Relaxed structures from a DFT study of N2H4 adsorbed on Rh(211) precovered with 9.4 NH per nm²

They can include metastable forms and reference structures, such as a clean host or a free molecule. Learned potentials proposed many of the starting structures, and made any amorphous part.

A slab (H14N12Rh72), relaxed in rev-vdW-DF2 with the first 36 atoms held:
98
Lattice="10.4379 0 0 -2.0876 10.227 0 0 0 25" pbc="T T F"
Rh 9.394 0.852 6
Rh 7.307 2.557 6
Rh 5.219 4.261 6
Rh 3.131 5.966 6
Rh 1.044 7.67 6
Rh -1.044 9.375 6
Rh 3.479 0 6.778
Rh 1.392 1.704 6.778
Rh -0.696 3.409 6.778
Rh 7.654 5.114 6.778
Rh 5.567 6.818 6.778
Rh 3.479 8.523 6.778
Rh 5.915 0.852 7.556
Rh 3.827 2.557 7.556
Rh 1.74 4.261 7.556
Rh -0.348 5.966 7.556
Rh 8.002 7.67 7.556
Rh 5.915 9.375 7.556
Rh 0 0 8.334
Rh 8.35 1.704 8.334
Rh 6.263 3.409 8.334
Rh 4.175 5.114 8.334
Rh 2.088 6.818 8.334
Rh 0 8.523 8.334
Rh 2.436 0.852 9.112
Rh 0.348 2.557 9.112
Rh 8.698 4.261 9.112
Rh 6.611 5.966 9.112
Rh 4.523 7.67 9.112
Rh 2.436 9.375 9.112
Rh 6.959 0 9.89
Rh 4.871 1.704 9.89
Rh 2.783 3.409 9.89
Rh 0.696 5.114 9.89
Rh -1.392 6.818 9.89
Rh 6.959 8.523 9.89
Rh 7.297 2.549 10.624
Rh 1.036 7.662 10.626
Rh 9.399 0.862 10.655
Rh 5.215 4.263 10.675
Rh 3.132 5.965 10.663
Rh -1.047 9.375 10.67
Rh 1.396 1.703 11.416
Rh 7.652 5.102 11.407
Rh 5.563 6.81 11.419
Rh 1.389 10.213 11.406
Rh -0.69 3.392 11.463
Rh 3.48 8.502 11.453
Rh 5.902 0.834 12.165
Rh 3.805 2.573 12.202
Rh 1.755 4.253 12.197
Rh -0.358 5.949 12.159
Rh 7.976 7.677 12.201
Rh 5.93 9.378 12.169
Rh 8.326 1.736 13
Rh 6.273 3.362 13.01
Rh 2.069 6.842 13.003
Rh 0.003 8.464 13.015
Rh 8.318 10.209 13.02
Rh 4.126 5.092 13.071
Rh 8.711 4.302 13.739
Rh 2.447 9.393 13.746
Rh 4.509 7.72 13.848
Rh 2.425 0.805 13.863
Rh 0.3 2.553 13.879
Rh 6.591 5.923 13.891
Rh 7.015 0.054 14.536
N 6.935 2.124 14.589
Rh 0.727 5.194 14.554
N 0.624 7.253 14.591
Rh 7.008 8.533 14.608
N 0.635 0.762 14.68
Rh 4.932 1.689 14.663
Rh 2.82 3.414 14.712
N 4.789 5.956 14.679
Rh -1.373 6.829 14.693
N 3.722 0.215 15.23
N 7.901 5.318 15.254
H 7.367 2.602 15.392
H 1.024 7.755 15.394
N 1.02 3.52 15.487
N 5.259 8.636 15.507
H 0.42 0.357 15.606
H 4.445 5.841 15.667
N 4.33 3.134 15.847
H 5.008 3.904 15.984
N 8.346 8.182 15.991
H 3.507 0.004 16.214
H 7.684 5.059 16.226
H 2.966 7.808 16.266
H 0.798 3.198 16.436
H 4.976 8.38 16.465
H 2.557 5.465 16.796
H 7.933 7.721 16.824
N 3.329 6.054 17.145
N 2.973 7.446 17.23
H 2.024 7.563 17.609
H 3.601 5.732 18.076

A slab (H14N12Rh72), relaxed in rev-vdW-DF2 with the first 36 atoms held:
98
Lattice="10.4379 0 0 -2.0876 10.227 0 0 0 25" pbc="T T F"
Rh 9.394 0.852 6
Rh 7.307 2.557 6
Rh 5.219 4.261 6
Rh 3.131 5.966 6
Rh 1.044 7.67 6
Rh -1.044 9.375 6
Rh 3.479 0 6.778
Rh 1.392 1.704 6.778
Rh -0.696 3.409 6.778
Rh 7.654 5.114 6.778
Rh 5.567 6.818 6.778
Rh 3.479 8.523 6.778
Rh 5.915 0.852 7.556
Rh 3.827 2.557 7.556
Rh 1.74 4.261 7.556
Rh -0.348 5.966 7.556
Rh 8.002 7.67 7.556
Rh 5.915 9.375 7.556
Rh 0 0 8.334
Rh 8.35 1.704 8.334
Rh 6.263 3.409 8.334
Rh 4.175 5.114 8.334
Rh 2.088 6.818 8.334
Rh 0 8.523 8.334
Rh 2.436 0.852 9.112
Rh 0.348 2.557 9.112
Rh 8.698 4.261 9.112
Rh 6.611 5.966 9.112
Rh 4.523 7.67 9.112
Rh 2.436 9.375 9.112
Rh 6.959 0 9.89
Rh 4.871 1.704 9.89
Rh 2.783 3.409 9.89
Rh 0.696 5.114 9.89
Rh -1.392 6.818 9.89
Rh 6.959 8.523 9.89
Rh 5.211 4.257 10.631
Rh -1.049 9.363 10.626
Rh 9.392 0.852 10.668
Rh 7.315 2.563 10.662
Rh 3.135 5.97 10.676
Rh 1.041 7.673 10.666
Rh 1.39 1.691 11.398
Rh -0.698 3.413 11.411
Rh 7.647 5.105 11.445
Rh 5.572 6.805 11.446
Rh 3.474 8.52 11.417
Rh 1.396 10.212 11.457
Rh 5.93 0.854 12.177
Rh 3.814 2.545 12.165
Rh 1.725 4.27 12.175
Rh -0.341 5.958 12.215
Rh 8.005 7.648 12.176
Rh 5.895 9.38 12.202
Rh 8.333 1.67 13.021
Rh 6.232 3.419 12.983
Rh 4.203 5.066 13.03
Rh 2.043 6.8 13.046
Rh -0.024 8.546 13.02
Rh -2.074 10.166 12.996
Rh 2.447 0.883 13.739
Rh 0.341 2.502 13.836
Rh 4.488 7.642 13.841
Rh 8.715 4.191 13.858
Rh 6.659 5.994 13.873
Rh 2.406 9.425 13.87
Rh 4.904 1.775 14.533
Rh 0.732 5.133 14.512
Rh 6.99 0.025 14.609
N 4.8 3.834 14.618
N -1.406 8.958 14.576
N 9.016 2.429 14.698
Rh 2.802 3.406 14.682
Rh -1.309 6.894 14.725
N 2.703 7.65 14.685
Rh 6.983 8.6 14.694
N 1.612 1.914 15.226
N 7.981 5.364 15.233
N 5.763 7.139 15.25
H 5.251 4.307 15.413
H -1.014 9.504 15.361
N 5.234 0.127 15.517
H 8.812 1.977 15.607
H 2.481 7.41 15.661
N 2.021 4.813 15.891
N 6.287 9.978 15.99
H 2.736 5.541 16.083
H 1.362 1.704 16.202
H 7.779 5.14 16.217
H 5.537 6.871 16.22
H 2.889 10.091 16.477
N -0.555 7.159 16.742
H 0.137 7.921 16.697
H 5.861 9.516 16.819
H -0.06 6.298 17.004
H 8.152 8.027 17.214
N 8.82 7.408 17.694
H -1.246 7.906 18.51

A slab (H14N12Rh72), relaxed in rev-vdW-DF2 with the first 36 atoms held:
98
Lattice="10.4379 0 0 -2.0876 10.227 0 0 0 25" pbc="T T F"
Rh 9.394 0.852 6
Rh 7.307 2.557 6
Rh 5.219 4.261 6
Rh 3.131 5.966 6
Rh 1.044 7.67 6
Rh -1.044 9.375 6
Rh 3.479 0 6.778
Rh 1.392 1.704 6.778
Rh -0.696 3.409 6.778
Rh 7.654 5.114 6.778
Rh 5.567 6.818 6.778
Rh 3.479 8.523 6.778
Rh 5.915 0.852 7.556
Rh 3.827 2.557 7.556
Rh 1.74 4.261 7.556
Rh -0.348 5.966 7.556
Rh 8.002 7.67 7.556
Rh 5.915 9.375 7.556
Rh 0 0 8.334
Rh 8.35 1.704 8.334
Rh 6.263 3.409 8.334
Rh 4.175 5.114 8.334
Rh 2.088 6.818 8.334
Rh 0 8.523 8.334
Rh 2.436 0.852 9.112
Rh 0.348 2.557 9.112
Rh 8.698 4.261 9.112
Rh 6.611 5.966 9.112
Rh 4.523 7.67 9.112
Rh 2.436 9.375 9.112
Rh 6.959 0 9.89
Rh 4.871 1.704 9.89
Rh 2.783 3.409 9.89
Rh 0.696 5.114 9.89
Rh -1.392 6.818 9.89
Rh 6.959 8.523 9.89
Rh 7.298 2.546 10.62
Rh 1.034 7.664 10.624
Rh 9.39 0.851 10.675
Rh 5.212 4.265 10.659
Rh 3.135 5.975 10.655
Rh -1.048 9.378 10.672
Rh 1.386 1.695 11.42
Rh 7.65 5.103 11.404
Rh 5.574 6.823 11.412
Rh 1.391 10.217 11.414
Rh 9.741 3.388 11.459
Rh 3.482 8.509 11.459
Rh 5.913 0.834 12.167
Rh 3.799 2.56 12.194
Rh 1.751 4.258 12.172
Rh -0.359 5.949 12.163
Rh 7.987 7.689 12.195
Rh 5.904 9.38 12.249
Rh 8.332 1.734 12.989
Rh 6.264 3.364 12.977
Rh 4.141 5.08 13.007
Rh 2.062 6.845 12.998
Rh 0.018 8.483 13.011
Rh 8.303 10.206 13.058
Rh 8.716 4.284 13.746
Rh 4.467 7.655 13.833
Rh 2.498 9.417 13.751
Rh 2.413 0.805 13.874
Rh 0.326 2.604 13.869
Rh 6.604 5.922 13.854
Rh 0.757 5.167 14.53
Rh 4.88 1.722 14.648
N 6.866 2.248 14.566
Rh 2.844 3.419 14.617
N 0.677 7.24 14.589
N 0.608 0.834 14.687
N 4.808 5.879 14.661
Rh -1.328 6.807 14.658
Rh 7.02 8.53 14.677
Rh 7.143 0.243 14.864
N 3.734 0.208 15.237
N 7.896 5.338 15.23
H 7.201 2.852 15.33
H 1.111 7.72 15.39
N 5.185 8.603 15.399
N 1.087 3.52 15.516
H 0.319 0.6 15.646
H 4.583 5.477 15.586
N 8.484 8.222 15.891
N 4.209 3.06 16.012
H -1.244 8.97 16.01
H 7.676 5.157 16.218
H 1.4 10.185 16.206
H 5.057 8.21 16.342
H 0.831 3.254 16.477
H 3.74 2.56 16.795
N 7.23 0.68 16.995
H 6.306 2.447 17.172
H 7.946 2.533 17.224
H 6.455 0.15 17.409
H 8.089 0.252 17.358
N 7.143 2.008 17.593

A slab (H14N12Rh72), relaxed in rev-vdW-DF2 with the first 36 atoms held:
98
Lattice="10.4379 0 0 -2.0876 10.227 0 0 0 25" pbc="T T F"
Rh 9.394 0.852 6
Rh 7.307 2.557 6
Rh 5.219 4.261 6
Rh 3.131 5.966 6
Rh 1.044 7.67 6
Rh -1.044 9.375 6
Rh 3.479 0 6.778
Rh 1.392 1.704 6.778
Rh -0.696 3.409 6.778
Rh 7.654 5.114 6.778
Rh 5.567 6.818 6.778
Rh 3.479 8.523 6.778
Rh 5.915 0.852 7.556
Rh 3.827 2.557 7.556
Rh 1.74 4.261 7.556
Rh -0.348 5.966 7.556
Rh 8.002 7.67 7.556
Rh 5.915 9.375 7.556
Rh 0 0 8.334
Rh 8.35 1.704 8.334
Rh 6.263 3.409 8.334
Rh 4.175 5.114 8.334
Rh 2.088 6.818 8.334
Rh 0 8.523 8.334
Rh 2.436 0.852 9.112
Rh 0.348 2.557 9.112
Rh 8.698 4.261 9.112
Rh 6.611 5.966 9.112
Rh 4.523 7.67 9.112
Rh 2.436 9.375 9.112
Rh 6.959 0 9.89
Rh 4.871 1.704 9.89
Rh 2.783 3.409 9.89
Rh 0.696 5.114 9.89
Rh -1.392 6.818 9.89
Rh 6.959 8.523 9.89
Rh 7.297 2.55 10.625
Rh 1.036 7.661 10.628
Rh 9.397 0.861 10.656
Rh 5.216 4.264 10.674
Rh 3.133 5.967 10.661
Rh -1.047 9.373 10.672
Rh 1.393 1.704 11.409
Rh 7.652 5.103 11.41
Rh 5.564 6.811 11.42
Rh 1.39 10.211 11.405
Rh -0.691 3.393 11.462
Rh 3.48 8.501 11.455
Rh 5.904 0.832 12.164
Rh 3.805 2.57 12.195
Rh 1.752 4.257 12.191
Rh -0.356 5.947 12.161
Rh 7.977 7.676 12.206
Rh 5.928 9.377 12.172
Rh 8.328 1.737 13.004
Rh 6.274 3.362 13.014
Rh 2.067 6.84 13.007
Rh 0.005 8.461 13.021
Rh 8.317 10.204 13.022
Rh 4.131 5.096 13.056
Rh 8.718 4.301 13.741
Rh 2.429 0.806 13.845
Rh 2.442 9.393 13.755
Rh 0.31 2.551 13.869
Rh 6.589 5.919 13.898
Rh 4.498 7.714 13.856
Rh 7.01 0.057 14.533
N 6.918 2.125 14.594
Rh 0.739 5.182 14.574
N 0.639 7.245 14.6
Rh 6.996 8.532 14.617
N 0.643 0.763 14.672
Rh 4.916 1.687 14.655
Rh 2.848 3.41 14.664
N 4.776 5.947 14.688
Rh -1.365 6.831 14.693
N 3.705 0.216 15.224
N 7.909 5.319 15.254
H 7.353 2.604 15.395
H 1.055 7.735 15.404
N 1.068 3.497 15.462
N 5.233 8.632 15.51
H 0.439 0.371 15.604
H 4.468 5.726 15.644
N 4.294 3.086 15.934
H 5 3.84 16.01
N 8.332 8.171 15.997
H 3.41 0.085 16.209
H 7.7 5.056 16.227
H 0.957 3.075 16.41
H 4.951 8.357 16.46
H 7.924 7.693 16.824
H 3.26 2.065 17.357
N 2.703 1.345 17.85
H 0.73 1.008 18.022
N 1.346 1.823 17.959
H 3.117 1.188 18.774
H 1.203 2.379 18.81

A slab (H14N12Rh72), relaxed in rev-vdW-DF2 with the first 36 atoms held:
98
Lattice="10.4379 0 0 -2.0876 10.227 0 0 0 25" pbc="T T F"
Rh 9.394 0.852 6
Rh 7.307 2.557 6
Rh 5.219 4.261 6
Rh 3.131 5.966 6
Rh 1.044 7.67 6
Rh -1.044 9.375 6
Rh 3.479 0 6.778
Rh 1.392 1.704 6.778
Rh -0.696 3.409 6.778
Rh 7.654 5.114 6.778
Rh 5.567 6.818 6.778
Rh 3.479 8.523 6.778
Rh 5.915 0.852 7.556
Rh 3.827 2.557 7.556
Rh 1.74 4.261 7.556
Rh -0.348 5.966 7.556
Rh 8.002 7.67 7.556
Rh 5.915 9.375 7.556
Rh 0 0 8.334
Rh 8.35 1.704 8.334
Rh 6.263 3.409 8.334
Rh 4.175 5.114 8.334
Rh 2.088 6.818 8.334
Rh 0 8.523 8.334
Rh 2.436 0.852 9.112
Rh 0.348 2.557 9.112
Rh 8.698 4.261 9.112
Rh 6.611 5.966 9.112
Rh 4.523 7.67 9.112
Rh 2.436 9.375 9.112
Rh 6.959 0 9.89
Rh 4.871 1.704 9.89
Rh 2.783 3.409 9.89
Rh 0.696 5.114 9.89
Rh -1.392 6.818 9.89
Rh 6.959 8.523 9.89
Rh 7.298 2.549 10.624
Rh 1.036 7.662 10.626
Rh 9.399 0.862 10.656
Rh 5.215 4.262 10.676
Rh 3.132 5.965 10.662
Rh -1.047 9.375 10.672
Rh 1.396 1.702 11.417
Rh 7.652 5.101 11.407
Rh 5.564 6.809 11.418
Rh 3.484 8.5 11.446
Rh 1.389 10.213 11.405
Rh -0.689 3.392 11.464
Rh 5.902 0.833 12.162
Rh 3.803 2.57 12.204
Rh 1.754 4.254 12.197
Rh -0.357 5.95 12.159
Rh 7.976 7.678 12.203
Rh 5.929 9.378 12.171
Rh 8.329 1.735 13.001
Rh 6.272 3.358 13.013
Rh 2.07 6.844 12.998
Rh 0.003 8.464 13.02
Rh 8.315 10.21 13.026
Rh 4.127 5.087 13.06
Rh 8.715 4.301 13.738
Rh 2.444 9.399 13.73
Rh 4.502 7.711 13.85
Rh 2.424 0.805 13.871
Rh 0.307 2.558 13.882
Rh 6.597 5.92 13.884
Rh 7.01 0.054 14.534
N 6.928 2.122 14.591
Rh 0.727 5.208 14.553
N 0.613 7.267 14.6
Rh 6.99 8.532 14.617
N 0.633 0.767 14.684
Rh 4.924 1.682 14.673
Rh 2.829 3.431 14.728
N 4.794 5.941 14.68
Rh -1.377 6.835 14.693
N 3.727 0.196 15.223
N 7.904 5.318 15.253
H 7.363 2.599 15.393
H 1.004 7.752 15.422
N 1.025 3.533 15.483
N 5.231 8.636 15.501
H 0.416 0.368 15.611
H 4.518 5.703 15.642
N 4.345 3.138 15.86
H 5.068 3.873 15.969
H 2.935 7.215 15.972
N 8.326 8.175 15.992
H 7.686 5.059 16.225
H 1.453 10.122 16.189
H 0.812 3.23 16.44
H 4.909 8.347 16.45
H 7.926 7.713 16.831
N 2.575 7.262 16.937
H 2.107 6.368 17.125
N 3.707 7.474 17.805
H 4.073 6.591 18.177
H 3.393 8.034 18.6
